Relaxed structures: Pnma CaTiO3(100) on F-43m InAs(110)

2 cells of CaTiO3(100) on 3 of InAs(110), with [010] along [1-1-2]; the film is strained by −1.7% and −2.1% in the plane and +1.5% along its normal. The learned potential PET-MAD placed the film on the substrate, for up to three pairs of terminations. DFT then relaxed up to 6 Å on each side of the interface, with the rest of the substrate held and the rest of the film rigid, and the same atoms of each slab alone.

The interface (33 As, 28 Ca, 33 In, 84 O and 28 Ti atoms), relaxed in r2SCAN+rVV10:
206
Lattice="4.3047 6.0877 0 -8.6093 6.0877 0 0 0 56" pbc="T T F"
As -2.147 1.722 6.995
As -6.452 7.81 6.995
As -2.147 7.81 6.995
In 0.003 0.433 7.728
In -4.302 6.521 7.728
In 0.003 6.521 7.728
In -2.143 3.034 9.307
In -6.447 9.122 9.307
In -2.143 9.122 9.307
As -4.296 4.554 9.429
As 0.009 4.554 9.429
As -4.296 10.642 9.429
As -2.148 1.553 11.522
As -6.453 7.641 11.522
As -2.148 7.641 11.522
In 0.003 0.021 11.581
In -4.301 6.109 11.581
In 0.003 6.109 11.581
In -2.152 3.044 13.699
In 2.152 3.044 13.699
As -4.305 4.566 13.699
As 0 4.566 13.699
In -2.152 9.132 13.699
As -4.305 10.653 13.699
In 0 0 15.851
As -2.152 1.522 15.851
In -4.305 6.088 15.851
In 0 6.088 15.851
As -6.457 7.61 15.851
As -2.152 7.61 15.851
In -2.152 3.044 18.003
In 2.152 3.044 18.003
As -4.305 4.566 18.003
As 0 4.566 18.003
In -2.152 9.132 18.003
As -4.305 10.653 18.003
In 0 0 20.156
As -2.152 1.522 20.156
In -4.305 6.088 20.156
In 0 6.088 20.156
As -6.457 7.61 20.156
As -2.152 7.61 20.156
In -2.152 3.044 22.308
In 2.152 3.044 22.308
As -4.305 4.566 22.308
As 0 4.566 22.308
In -2.152 9.132 22.308
As -4.305 10.653 22.308
In 4.208 6.147 24.396
As -6.489 7.552 24.377
As -2.217 7.598 24.445
In -4.328 6.002 24.537
In -0.094 6.075 24.453
As 2.04 7.641 24.529
In 1.971 3.094 26.405
As -4.4 10.546 26.391
As -0.241 4.522 26.587
In -2.222 9.142 26.566
As -4.362 4.543 26.796
In -2.263 2.839 26.887
In -8.495 6.137 28.328
In -4.643 6.559 28.542
In -0.418 6.215 28.586
As -6.795 7.984 28.64
As 2.089 7.171 28.942
As -2.409 7.926 28.868
O -1.162 5.633 30.576
O -7.668 5.794 30.55
O -3.447 3.066 30.792
O -5.535 8.92 30.832
O -4.903 6.178 31.102
O -0.633 3.128 31.405
Ti -2.218 2.068 31.515
Ca 3.333 4.948 31.491
Ca -0.977 7.958 31.533
Ti -6.433 5.057 31.674
Ti -4.336 8.023 31.709
Ca 1.156 1.864 31.792
Ti -0.036 4.891 31.805
O 0.992 6.551 31.783
O -3.195 9.571 31.811
Ca -3.122 4.984 31.903
O -0.87 0.749 32.798
O -5.166 3.878 32.802
O 1.559 4.165 32.768
O -2.742 7.172 32.787
O -6.977 5.862 33.196
O -2.722 2.716 33.325
O -0.956 5.216 33.309
O -5.191 8.241 33.334
Ca 1.265 6.452 34.124
Ca -3.032 9.451 34.167
O 0.868 2.108 34.329
Ti 0.048 0.391 34.366
Ti -4.189 3.399 34.372
Ti 2.245 3.401 34.409
O -3.448 5.156 34.38
Ti -2.099 6.467 34.44
O -4.892 10.743 34.445
O -0.633 7.711 34.46
Ca -1.028 3.401 34.739
Ca -5.345 6.448 34.764
O -1.311 0.964 35.563
O -5.619 4.003 35.587
O 1.218 4.548 35.551
O -3.103 7.594 35.572
O -3.105 2.988 36.036
O -1.304 5.553 36.03
O -7.403 6.034 36.007
O -5.615 8.599 36.029
Ca 3.303 4.946 36.912
Ca -1.001 7.99 36.912
O -0.609 3.145 37.064
O -4.914 6.189 37.064
Ti -2.034 1.871 37.178
Ti -6.339 4.914 37.178
Ti 0.118 4.913 37.178
Ti -4.186 7.956 37.178
O 0.847 6.681 37.292
O -3.458 9.724 37.292
Ca 1.239 1.837 37.441
Ca -3.065 4.881 37.441
O -0.957 0.726 38.339
O -5.261 3.77 38.339
O 1.556 4.277 38.337
O -2.749 7.321 38.337
O -2.752 2.757 38.778
O -0.957 5.291 38.779
O -7.056 5.801 38.778
O -5.261 8.335 38.779
Ca 1.24 6.401 39.675
Ca -3.064 9.445 39.675
O 0.848 2.115 39.826
O -3.457 5.159 39.826
Ti 0.118 0.347 39.939
Ti -4.186 3.391 39.939
Ti 2.272 3.393 39.937
Ti -2.033 6.437 39.937
O -0.609 7.711 40.053
O -4.913 10.755 40.053
Ca -1.002 3.423 40.204
Ca -5.306 6.467 40.204
O -1.318 0.981 41.1
O -5.623 4.025 41.1
O 1.193 4.534 41.098
O -3.111 7.578 41.098
O -3.111 3.012 41.543
O -1.315 5.546 41.541
O -7.416 6.056 41.543
O -5.62 8.59 41.541
Ca 3.303 4.946 42.436
Ca -1.001 7.99 42.436
O -0.609 3.145 42.588
O -4.914 6.189 42.588
Ti -2.034 1.871 42.702
Ti -6.339 4.914 42.702
Ti 0.118 4.913 42.702
Ti -4.186 7.956 42.702
O 0.847 6.681 42.816
O -3.458 9.724 42.816
Ca 1.239 1.837 42.965
Ca -3.065 4.881 42.965
O -0.957 0.726 43.862
O -5.261 3.77 43.862
O 1.556 4.277 43.861
O -2.749 7.321 43.861
O -2.736 2.767 44.306
O -0.962 5.274 44.306
O -7.041 5.811 44.306
O -5.266 8.318 44.306
Ca 1.274 6.379 45.15
Ca -3.03 9.422 45.15
O 0.843 2.119 45.367
O -3.462 5.163 45.367
Ti 0.187 0.317 45.484
Ti 2.325 3.338 45.483
Ti -4.118 3.36 45.484
Ti -1.98 6.382 45.483
O -0.631 7.727 45.567
O -4.936 10.771 45.567
Ca -1.009 3.427 45.759
Ca -5.313 6.47 45.759
O -1.342 1.062 46.59
O -5.647 4.106 46.59
O 1.112 4.531 46.59
O -3.192 7.575 46.59
O -3.176 2.979 47.059
O -1.308 5.619 47.058
O -7.48 6.023 47.059
O -5.613 8.663 47.058
Ca -0.865 7.894 47.998
Ca -5.17 10.938 47.998
Ti -1.867 1.669 48.236
Ti -6.172 4.712 48.236
Ti 0.365 4.826 48.235
Ti -3.94 7.87 48.235
O -0.983 3.411 48.46
Ca -2.992 4.832 48.474
O -5.287 6.455 48.46
Ca -7.297 7.875 48.474
O 0.904 6.643 48.576
O -3.401 9.686 48.576
O -0.657 0.784 49.146
O -4.962 3.828 49.146
O 1.601 3.979 49.145
O -2.704 7.023 49.145

The strained slab of Pnma CaTiO3(100) alone (28 Ca, 84 O and 28 Ti atoms), relaxed in r2SCAN+rVV10:
140
Lattice="4.3047 6.0877 0 -8.6093 6.0877 0 0 0 32" pbc="T T F"
O -3.62 2.808 6.793
O -1.586 5.685 6.793
O -7.925 5.851 6.793
O -5.89 8.729 6.793
O -0.871 3.022 7.358
O -5.176 6.066 7.358
Ca 3.024 4.833 7.468
O 0.979 6.28 7.512
Ca -1.28 7.876 7.469
O -3.325 9.323 7.511
Ti -2.414 1.924 7.703
Ti -0.351 4.842 7.703
Ti -6.718 4.968 7.703
Ti -4.655 7.886 7.702
Ca 0.894 1.774 7.959
Ca -3.412 4.818 7.96
O 1.326 4.051 8.871
O 3.195 6.695 8.871
O -2.979 7.095 8.872
O -1.109 9.739 8.872
O -2.939 2.54 9.347
O -1.107 5.132 9.346
O -7.245 5.583 9.346
O -5.411 8.176 9.346
Ca 1.03 6.243 10.154
Ca -3.274 9.287 10.155
O 0.648 1.947 10.384
O -3.657 4.991 10.384
Ti -0.173 0.226 10.458
Ti -4.477 3.27 10.458
Ti 1.998 3.294 10.459
Ti -2.307 6.338 10.459
O -0.819 7.55 10.563
O -5.124 10.594 10.563
Ca -1.257 3.294 10.796
Ca -5.562 6.338 10.795
O 0.978 4.406 11.62
O 2.745 6.904 11.62
O -3.326 7.449 11.62
O -1.56 9.948 11.62
O -3.333 2.861 12.086
O -1.541 5.395 12.086
O -7.638 5.905 12.086
O -5.845 8.439 12.086
Ca 3.066 4.805 12.97
Ca -1.238 7.849 12.97
O -0.846 3.004 13.121
O -5.151 6.048 13.121
Ti -2.271 1.729 13.236
Ti -6.576 4.773 13.236
Ti -0.119 4.771 13.235
Ti -4.423 7.815 13.235
O 0.61 6.539 13.35
O -3.695 9.583 13.35
Ca 1.002 1.696 13.499
Ca -3.303 4.739 13.499
O 1.319 4.136 14.395
O 3.111 6.673 14.396
O -2.986 7.18 14.395
O -1.194 9.716 14.396
O -2.989 2.616 14.836
O -1.194 5.15 14.836
O -7.293 5.66 14.836
O -5.498 8.194 14.836
Ca 1.003 6.26 15.733
Ca -3.302 9.304 15.733
O 0.611 1.974 15.884
O -3.694 5.017 15.884
Ti -0.119 0.206 15.996
Ti -4.423 3.25 15.996
Ti 2.035 3.251 15.995
Ti -2.27 6.295 15.995
O -0.846 7.57 16.111
O -5.15 10.614 16.111
Ca -1.239 3.282 16.261
Ca -5.543 6.326 16.261
O 0.957 4.393 17.156
O 2.749 6.928 17.157
O -3.348 7.437 17.156
O -1.555 9.972 17.157
O -3.348 2.871 17.601
O -1.552 5.405 17.598
O -7.652 5.915 17.601
O -5.857 8.448 17.598
Ca 3.066 4.805 18.494
Ca -1.238 7.849 18.494
O -0.846 3.004 18.646
O -5.151 6.048 18.646
Ti -2.271 1.729 18.76
Ti -6.576 4.773 18.76
Ti -0.119 4.771 18.759
Ti -4.423 7.815 18.759
O 0.61 6.539 18.874
O -3.695 9.583 18.874
Ca 1.002 1.696 19.023
Ca -3.303 4.739 19.023
O 1.319 4.136 19.919
O 3.111 6.673 19.92
O -2.986 7.18 19.919
O -1.194 9.716 19.92
O -2.973 2.626 20.363
O -1.199 5.133 20.363
O -7.278 5.67 20.363
O -5.503 8.177 20.363
Ca 1.037 6.237 21.207
Ca -3.267 9.281 21.207
O 0.606 1.978 21.424
O -3.699 5.022 21.424
Ti -0.05 0.175 21.542
Ti -4.355 3.219 21.542
Ti 2.088 3.197 21.54
Ti -2.217 6.24 21.54
O -0.868 7.585 21.624
O -5.173 10.629 21.624
Ca -1.246 3.285 21.817
Ca -5.55 6.329 21.817
O 0.875 4.39 22.648
O 2.725 7.008 22.648
O -3.429 7.434 22.648
O -1.579 10.052 22.648
O -3.413 2.838 23.116
O -1.545 5.478 23.115
O -7.718 5.882 23.116
O -5.85 8.522 23.115
Ca 3.202 4.709 24.055
Ca -1.102 7.753 24.055
Ti -2.104 1.527 24.294
Ti -6.409 4.571 24.294
Ti 0.128 4.684 24.293
Ti -4.177 7.728 24.293
Ca 1.075 1.647 24.532
O -1.22 3.27 24.517
Ca -3.229 4.69 24.532
O -5.524 6.314 24.517
O 0.667 6.501 24.633
O -3.638 9.545 24.633
O -0.894 0.643 25.203
O -5.199 3.687 25.203
O 1.364 3.838 25.203
O -2.941 6.882 25.203
